Relaxed structures: KLaTi2O6

In KLaTi2O6, one O atom in 18 (4-fold site) was replaced by N, F or S. All runs used one cell of 30 atoms, in which the atoms and the lattice relaxed.

KLaTi2O6 (C2/m), relaxed in r2SCAN+D3(BJ)-ATM:
{"group": "C2/m", "cell": {"a": 11.38, "b": 5.4, "c": 5.887, "beta": 111.8}, "sites": [["K", "2a", 0, 0, 0], ["La", "2d", 0, 0.5, 0.5], ["O", "4i", 0.1327, 0.5, 0.2619], ["O", "8j", 0.1466, 0.253, 0.8219], ["Ti", "4i", 0.2231, 0.5, 0.0795]]}

N substituting for O (4-fold site) in KLaTi2O6 (C2/m), 1 in 18, spin-polarized, relaxed in r2SCAN:
30
Lattice="3.4038 -2.7784 5.4821 -2.119 5.3902 5.375 -5.6416 -8.2514 0.0921" pbc="T T T"
O -1.962 -4.131 0.938
O -2.045 -1.424 1.063
O -4.619 -5.651 1.525
La -0.947 -2.92 2.726
La -1.052 2.665 2.698
O -3.163 -2.736 3.713
O -3.297 -8.524 4.068
K -2.541 -0.066 4.349
O -5.693 -4.249 4.474
O -0.178 1.315 4.497
O -0.285 -6.871 4.638
O -0.31 -1.476 4.615
O -0.291 -4.151 4.663
Ti -4.41 -2.871 4.917
Ti 1.019 -5.499 5.129
Ti 0.993 -0.105 5.057
Ti -5.392 -0.124 5.803
Ti -5.324 -5.545 5.935
Ti 0.067 -2.797 6.032
O -4.051 -1.454 6.215
O -4.045 -4.157 6.376
O -4.15 -6.977 6.495
O 1.359 -1.44 6.493
K -1.76 -5.527 6.814
O -1.05 2.861 6.904
O -1.212 -2.857 7.207
La -3.457 -2.611 8.198
O 0.267 -0.048 9.417
N -2.346 -4.245 9.767
K 1.225 2.576 10.733

N substituting for O (4-fold site) in KLaTi2O6 (C2/m), 1 in 18, spin-polarized, relaxed in PBEsol:
30
Lattice="3.4235 -2.7578 5.4569 -2.136 5.3655 5.361 -5.6373 -8.1776 0.0753" pbc="T T T"
O -1.999 -4.086 0.957
O -2.042 -1.405 1.031
O -4.679 -5.589 1.485
La -0.979 -2.851 2.709
La -1.078 2.642 2.693
O -3.141 -2.64 3.75
O -3.227 -8.429 4.035
O -5.709 -4.192 4.436
O -0.143 1.314 4.455
O -0.267 -6.817 4.591
O -0.248 -4.113 4.587
O -0.255 -1.453 4.555
K -2.429 -0.041 4.661
Ti -4.436 -2.808 4.905
Ti 1.048 -0.091 5.027
Ti 1.044 -5.467 5.088
Ti -5.441 -0.105 5.782
Ti -5.345 -5.489 5.888
Ti 0.094 -2.773 5.963
O -4.103 -1.42 6.238
O -4.078 -4.106 6.352
O 1.385 -1.42 6.449
O -4.147 -6.904 6.46
K -1.806 -5.473 6.636
O -1.104 2.799 6.846
O -1.244 -2.828 7.073
La -3.418 -2.604 8.15
O 0.302 -0.088 9.395
N -2.334 -4.186 9.739
K 1.237 2.57 10.708

N substituting for O (4-fold site) in KLaTi2O6 (C2/m), 1 in 18, spin-polarized, relaxed in r2SCAN+D3(BJ)-ATM:
30
Lattice="3.3702 -2.7689 5.4618 -2.0957 5.3708 5.3531 -5.6199 -8.2468 0.101" pbc="T T T"
O -2.028 -1.424 1.071
O -4.565 -5.67 1.553
La -0.93 -2.936 2.718
La -1.031 2.657 2.687
O -3.157 -2.762 3.66
O -3.318 -8.544 4.054
K -2.569 -0.075 4.205
O -5.666 -4.252 4.468
O -0.2 1.311 4.493
O -0.319 -6.854 4.64
O -0.347 -1.479 4.616
O -0.335 -4.149 4.677
Ti -4.374 -2.882 4.894
Ti 0.962 -0.113 5.043
Ti 0.993 -5.484 5.117
Ti -5.34 -0.142 5.783
Ti -5.291 -5.541 5.927
Ti 0.039 -2.793 6.031
O -3.986 -1.461 6.17
O -4.02 1.239 6.273
O -4.005 -4.159 6.354
O -4.123 -6.976 6.473
O 1.336 -1.442 6.481
K -1.745 -5.527 6.839
O -1.017 2.878 6.908
O -1.204 -2.858 7.245
La -3.464 -2.603 8.179
O 0.239 -0.026 9.356
N -2.346 -4.247 9.731
K 1.203 2.572 10.666

F substituting for O (4-fold site) in KLaTi2O6 (C2/m), 1 in 18, spin-polarized, relaxed in r2SCAN:
30
Lattice="3.5213 -2.7146 5.4844 -2.1904 5.4611 5.474 -5.7072 -8.1727 -0.0434" pbc="T T T"
Ti -3.299 -5.329 0.449
O -2.095 -4.015 1
O -4.743 -5.311 1.408
La -1.068 2.683 2.745
La -1.071 -2.642 2.755
O -3.095 -8.219 4.013
O -3.074 -2.895 4.014
O -5.916 -4.111 4.48
O -0.112 -4.047 4.505
O -0.086 1.352 4.477
O -0.135 -1.364 4.552
Ti 1.147 -5.392 5.025
Ti -4.507 -2.862 5.026
Ti 1.172 0.024 5.068
K -2.128 -5.427 5.614
K -2.114 0.093 5.642
Ti -5.53 -5.447 5.874
Ti 0.185 -2.696 5.935
O -4.331 -1.317 6.32
O -4.22 -6.855 6.408
O 1.47 -4.075 6.435
O -4.25 -4.124 6.533
O 1.471 -1.358 6.464
O -1.246 -2.71 6.945
O -1.25 2.582 6.93
La -3.371 -2.579 8.085
O 0.386 0.09 9.517
F -2.402 -4.068 9.874
O -2.248 -1.387 9.929
K 1.142 2.743 10.492

F substituting for O (4-fold site) in KLaTi2O6 (C2/m), 1 in 18, spin-polarized, relaxed in PBEsol:
30
Lattice="3.5138 -2.698 5.4572 -2.1779 5.421 5.4384 -5.6842 -8.114 -0.0457" pbc="T T T"
Ti -3.294 -5.294 0.439
O -2.085 -4.004 1.015
O -4.739 -5.298 1.393
La -1.042 -2.643 2.736
La -1.087 2.68 2.722
O -3.062 -8.192 3.995
O -3.067 -2.867 3.977
O -5.849 -4.049 4.407
O -0.09 1.342 4.422
O -0.117 -4.026 4.473
O -0.149 -1.351 4.509
Ti 1.151 -5.348 5.025
Ti -4.483 -2.851 4.987
Ti 1.174 0.013 5.048
K -2.142 0.097 5.495
K -2.087 -5.386 5.641
Ti -5.498 -5.435 5.801
Ti 0.166 -2.673 5.897
O -4.306 -1.343 6.256
O -4.188 -6.783 6.384
O -4.196 -4.066 6.439
O 1.456 -4.049 6.435
O 1.457 -1.351 6.455
O -1.251 2.593 6.849
O -1.276 -2.698 6.899
La -3.355 -2.554 8.055
O 0.414 0.092 9.493
F -2.363 -4.05 9.793
O -2.241 -1.38 9.871
K 1.211 2.715 10.624

F substituting for O (4-fold site) in KLaTi2O6 (C2/m), 1 in 18, spin-polarized, relaxed in HSE06:
30
Lattice="3.5028 -2.7241 5.4678 -2.1915 5.4647 5.4578 -5.6973 -8.1909 -0.0253" pbc="T T T"
Ti -3.298 -5.325 0.467
O -2.094 -4.01 0.992
O -4.723 -5.301 1.431
La -6.754 -5.504 2.72
La -1.087 -2.648 2.754
O -3.115 -8.23 4.014
O -3.044 -2.879 3.997
O -5.921 -4.183 4.534
O -0.118 -4.054 4.501
O -0.126 -1.376 4.542
O -0.09 1.35 4.488
Ti 1.13 -5.408 5.006
Ti -4.496 -2.84 4.997
Ti 1.162 0.002 5.052
K -2.174 -5.44 5.51
K -2.115 0.074 5.643
Ti -5.525 -5.484 5.903
Ti 0.182 -2.712 5.925
O -4.341 -1.299 6.347
O -4.226 -6.888 6.409
O 1.46 -4.087 6.414
O 1.467 -1.363 6.445
O -4.279 -4.157 6.536
O -1.235 -2.713 6.931
O -1.228 2.555 6.935
La -3.386 -2.608 8.048
O 0.355 0.074 9.483
F -2.435 -4.076 9.859
O -2.264 -1.403 9.906
K 1.127 2.723 10.455

S substituting for O (4-fold site) in KLaTi2O6 (C2/m), 1 in 18, relaxed in r2SCAN:
30
Lattice="3.4104 -2.9388 5.5649 -2.1634 5.4433 5.3509 -5.4433 -8.289 0.1781" pbc="T T T"
Ti -3.257 -5.484 0.517
O -1.933 -1.436 1.083
K -5.001 -8.372 1.571
O -4.463 -5.489 1.747
La -0.897 -3.098 2.805
O -3.28 -8.269 3.8
O -3.065 -2.851 3.791
K -2.538 -0.149 4.303
O -0.255 1.213 4.497
O -5.479 -4.466 4.573
O -0.173 -1.587 4.551
O -0.13 -4.288 4.704
O -0.275 -7.019 4.82
Ti 1.038 -0.13 4.938
Ti -4.316 -3.022 4.988
Ti 1.099 -5.671 5.248
Ti -5.156 -5.704 6.003
Ti 0.296 -2.873 6.024
O -4.134 -1.478 6.168
O -4.048 1.249 6.304
O 1.554 -1.497 6.403
O -3.915 -7.069 6.505
O -3.915 -4.181 6.46
K -1.639 -5.535 6.878
O -1.049 2.713 6.938
O -1.018 -2.833 7.171
La -3.304 -2.489 8.149
La 2.191 -0.074 8.228
O 0.194 -0.365 9.409
S -2.832 -4.677 9.804

S substituting for O (4-fold site) in KLaTi2O6 (C2/m), 1 in 18, relaxed in PBEsol:
30
Lattice="3.39 -2.9122 5.5225 -2.1583 5.4217 5.3296 -5.4314 -8.2499 0.1705" pbc="T T T"
Ti -3.261 -5.457 0.509
O -1.925 -1.432 1.074
K -4.989 -8.335 1.541
O -4.477 -5.465 1.73
La -0.913 -3.057 2.779
O -3.256 -8.228 3.768
O -3.053 -2.81 3.772
K -2.496 -0.14 4.386
O -5.477 -4.425 4.53
O -0.175 -1.565 4.508
O -0.247 1.222 4.452
O -0.134 -4.253 4.648
O -0.292 -6.972 4.77
Ti 1.044 -0.121 4.908
Ti -4.31 -2.993 4.962
Ti 1.085 -5.639 5.201
Ti -5.155 -5.666 5.958
Ti 0.283 -2.854 5.971
O -4.128 -1.462 6.147
O -4.049 1.25 6.286
O -3.919 -4.155 6.428
O 1.545 -1.482 6.357
O -3.918 -7.03 6.47
K -1.657 -5.497 6.829
O -1.071 2.705 6.885
O -1.049 -2.814 7.099
La -3.295 -2.475 8.098
La 2.175 -0.084 8.176
O 0.194 -0.371 9.353
S -2.837 -4.63 9.751

S substituting for O (4-fold site) in KLaTi2O6 (C2/m), 1 in 18, relaxed in r2SCAN+D3(BJ)-ATM:
30
Lattice="3.3815 -2.9334 5.5457 -2.1465 5.4269 5.3301 -5.41 -8.275 0.1847" pbc="T T T"
Ti -3.234 -5.477 0.521
O -1.908 -1.435 1.083
K -4.968 -8.37 1.567
O -4.406 -5.491 1.782
La -0.889 -3.106 2.798
O -3.076 -2.859 3.733
O -3.279 -8.265 3.769
K -2.547 -0.154 4.215
O -0.197 -1.586 4.548
O -0.266 1.213 4.485
O -5.482 -4.449 4.588
O -0.161 -4.282 4.71
O -0.305 -7 4.825
Ti 1.024 -0.134 4.915
Ti -4.291 -3.019 4.966
Ti 1.08 -5.661 5.232
Ti -5.114 -5.696 5.997
Ti 0.288 -2.868 6.013
O -4.082 -1.477 6.129
O -3.996 1.234 6.264
O -3.866 -4.177 6.431
O 1.554 -1.501 6.373
O -3.869 -7.063 6.478
K -1.614 -5.529 6.9
O -1.015 2.701 6.951
O -0.997 -2.828 7.193
La -3.285 -2.475 8.123
La 2.176 -0.08 8.2
O 0.16 -0.363 9.341
S -2.84 -4.665 9.78

S substituting for O (4-fold site) in KLaTi2O6 (C2/m), 1 in 18, relaxed in HSE06:
30
Lattice="3.4392 -2.9296 5.5612 -2.1784 5.4426 5.354 -5.4707 -8.2693 0.1634" pbc="T T T"
Ti -3.279 -5.466 0.504
O -1.931 -4.174 0.97
O -1.965 -1.432 1.063
K -5.034 -8.34 1.539
O -4.52 -5.461 1.68
La -0.915 -3.064 2.796
O -3.259 -8.226 3.833
O -3.039 -2.833 3.868
O -5.464 -4.464 4.534
O -0.127 -1.576 4.524
K -2.477 -0.145 4.487
O -0.23 1.211 4.497
O -0.082 -4.27 4.655
O -0.229 -7.01 4.777
Ti 1.064 -0.121 4.947
Ti -4.338 -3.011 4.991
Ti 1.123 -5.655 5.229
Ti -5.2 -5.687 5.985
Ti 0.304 -2.863 5.995
O -4.199 -1.471 6.192
O 1.545 -1.481 6.407
O -3.967 -7.045 6.515
O -3.977 -4.164 6.466
K -1.688 -5.508 6.783
O -1.089 2.706 6.888
O -1.047 -2.816 7.073
La -3.321 -2.494 8.142
La 2.206 -0.071 8.229
O 0.238 -0.357 9.448
S -2.805 -4.665 9.78
